Relaxed structures: P6/mmm LaZn5(10-10) on Fd-3m Ge(110)

1 cell of LaZn5(10-10) on 1 of Ge(110), with [0001] along [1-10]; the film is strained by +4.6% and −4.3% in the plane and +0.5% along its normal. The learned potential PET-MAD placed the film on the substrate, for up to three pairs of terminations. DFT then relaxed up to 6 Å on each side of the interface, with the rest of the substrate held and the rest of the film rigid, and the same atoms of each slab alone.

The interface (22 Ge, 2 H, 3 La and 15 Zn atoms), relaxed in r2SCAN+rVV10:
42
Lattice="4.0008 0 0 0 5.658 0 0 0 50.4" pbc="T T F"
H 0.011 1.942 7.405
H 2.002 5.136 7.401
Ge 0.004 2.852 8.647
Ge 2.004 4.229 8.646
Ge 2.004 0.001 10.618
Ge 0.004 1.418 10.618
Ge 0.002 2.829 12.62
Ge 2.003 4.246 12.62
Ge 2 0 14.621
Ge 0 1.415 14.621
Ge 0 2.829 16.621
Ge 2 4.244 16.621
Ge 2 0 18.622
Ge 0 1.415 18.622
Ge 0 2.829 20.622
Ge 2 4.244 20.622
Ge 2 0 22.622
Ge 0 1.415 22.622
Ge 3.999 2.829 24.63
Ge 1.999 4.242 24.609
Ge 1.998 5.656 26.599
Ge 3.998 1.432 26.653
Ge 1.996 4.342 28.668
Ge 3.996 2.716 28.799
La 3.994 0.024 30.664
Zn 1.992 2.693 30.764
Zn 3.992 2.888 32.356
Zn 1.992 4.279 32.997
Zn 1.992 1.388 33.052
Zn 3.992 5.614 33.895
La 3.992 2.774 35.433
Zn 1.992 5.628 35.419
Zn 3.992 5.599 36.969
Zn 1.992 1.352 37.77
Zn 1.993 4.188 37.773
Zn 3.992 2.767 38.542
La 3.994 5.598 40.046
Zn 1.99 2.768 40.117
Zn 3.987 2.764 41.873
Zn 1.986 1.26 42.272
Zn 1.986 4.271 42.269
Zn 3.986 5.592 43.095

The strained slab of P6/mmm LaZn5(10-10) alone (3 La and 15 Zn atoms), relaxed in r2SCAN+rVV10:
18
Lattice="4.0008 0 0 0 5.658 0 0 0 25.6" pbc="T T F"
Zn 1.989 2.77 6.615
La 3.99 0.007 6.712
Zn 3.99 2.838 8.1
Zn 1.99 1.379 8.912
Zn 1.99 4.277 8.901
Zn 3.99 0 9.801
La 3.991 2.831 11.218
Zn 1.99 5.654 11.276
Zn 3.991 0.001 12.795
Zn 1.991 1.413 13.596
Zn 1.992 4.248 13.599
Zn 3.99 2.827 14.368
La 3.993 0.001 15.872
Zn 1.989 2.829 15.943
Zn 3.986 2.825 17.699
Zn 1.985 1.321 18.098
Zn 1.985 4.331 18.095
Zn 3.984 5.653 18.921

The interface (22 Ge, 2 H, 3 La and 15 Zn atoms), relaxed in r2SCAN+rVV10:
42
Lattice="4.0008 0 0 0 5.658 0 0 0 50.4" pbc="T T F"
H 0.011 1.942 7.496
H 2.002 5.136 7.492
Ge 0.004 2.852 8.738
Ge 2.004 4.229 8.738
Ge 2.004 0.001 10.709
Ge 0.004 1.418 10.709
Ge 0.002 2.829 12.712
Ge 2.003 4.246 12.711
Ge 2 0 14.712
Ge 0 1.415 14.712
Ge 0 2.829 16.713
Ge 2 4.244 16.713
Ge 2 0 18.713
Ge 0 1.415 18.713
Ge 0 2.829 20.713
Ge 2 4.244 20.713
Ge 2 0 22.714
Ge 0 1.415 22.714
Ge 3.997 2.856 24.675
Ge 1.997 4.27 24.757
Ge 3.996 1.447 26.648
Ge 1.996 0.023 26.798
Ge 3.993 2.847 28.635
Ge 1.993 4.537 29.022
Zn 3.986 0.744 29.993
La 3.987 3.573 31.489
Zn 1.985 0.632 31.56
Zn 3.985 0.708 33.038
Zn 1.985 2.15 33.798
Zn 1.985 4.893 33.778
Zn 3.985 3.528 34.67
La 3.985 0.689 36.161
Zn 1.984 3.518 36.161
Zn 3.985 3.517 37.715
Zn 1.983 2.115 38.486
Zn 1.983 4.919 38.482
Zn 3.982 0.684 39.26
Zn 1.981 0.687 40.755
La 3.986 3.515 40.864
Zn 3.98 0.684 42.475
Zn 1.98 2.216 42.895
Zn 1.981 4.812 42.897

The strained slab of P6/mmm LaZn5(10-10) alone (3 La and 15 Zn atoms), relaxed in r2SCAN+rVV10:
18
Lattice="4.0008 0 0 0 5.658 0 0 0 25.92" pbc="T T F"
Zn 3.978 0.758 6.482
Zn 1.979 0.761 7.961
La 3.983 3.587 8.014
Zn 3.98 0.759 9.531
Zn 1.981 2.209 10.216
Zn 1.981 4.97 10.215
Zn 3.982 3.592 11.136
La 3.983 0.763 12.636
Zn 1.982 3.592 12.636
Zn 3.982 3.591 14.189
Zn 1.981 2.189 14.96
Zn 1.98 4.993 14.956
Zn 3.98 0.758 15.734
Zn 1.978 0.761 17.229
La 3.983 3.59 17.339
Zn 3.977 0.758 18.949
Zn 1.978 2.29 19.369
Zn 1.979 4.886 19.371

The interface (22 Ge, 2 H, 3 La and 15 Zn atoms), relaxed in r2SCAN+rVV10:
42
Lattice="4.0008 0 0 0 5.658 0 0 0 50.4" pbc="T T F"
H 0.011 1.942 7.646
H 2.002 5.136 7.643
Ge 0.004 2.852 8.888
Ge 2.004 4.229 8.888
Ge 2.004 0.001 10.86
Ge 0.004 1.418 10.859
Ge 0.002 2.829 12.862
Ge 2.003 4.246 12.862
Ge 2 0 14.863
Ge 0 1.415 14.863
Ge 0 2.829 16.863
Ge 2 4.244 16.863
Ge 2 0 18.863
Ge 0 1.415 18.863
Ge 0 2.829 20.864
Ge 2 4.244 20.864
Ge 2 0 22.864
Ge 0 1.415 22.864
Ge 2.04 4.257 24.849
Ge 0.039 2.843 24.881
Ge 2.069 0.035 26.827
Ge 0.072 1.458 26.912
Ge 2.113 4.334 28.853
Ge 0.118 2.814 29.031
Zn 2.648 0.451 30.48
Zn 0.63 1.72 31.312
Zn 0.678 4.714 31.445
Zn 2.652 3.153 32.05
La 2.683 0.334 33.65
Zn 0.666 3.144 33.613
Zn 2.677 3.176 35.149
Zn 0.681 1.769 35.977
Zn 0.68 4.591 35.974
Zn 2.681 0.35 36.774
Zn 0.679 0.349 38.277
La 2.683 3.18 38.293
Zn 2.679 0.348 39.78
Zn 0.677 1.71 40.635
Zn 0.677 4.643 40.636
Zn 2.675 3.171 41.403
La 2.682 0.342 42.887
Zn 0.673 3.175 42.882

The strained slab of P6/mmm LaZn5(10-10) alone (3 La and 15 Zn atoms), relaxed in r2SCAN+rVV10:
18
Lattice="4.0008 0 0 0 5.658 0 0 0 25.6" pbc="T T F"
Zn 2.807 0.516 6.634
Zn 0.807 1.857 7.417
Zn 0.807 4.835 7.417
Zn 2.807 3.346 7.725
Zn 0.807 3.347 9.588
La 2.808 0.518 9.728
Zn 2.808 3.347 11.166
Zn 0.808 1.937 12.01
Zn 0.807 4.759 12.007
Zn 2.808 0.518 12.807
Zn 0.806 0.518 14.31
La 2.81 3.348 14.327
Zn 2.805 0.516 15.813
Zn 0.804 1.878 16.669
Zn 0.804 4.812 16.669
Zn 2.802 3.34 17.437
La 2.809 0.51 18.92
Zn 0.8 3.344 18.915
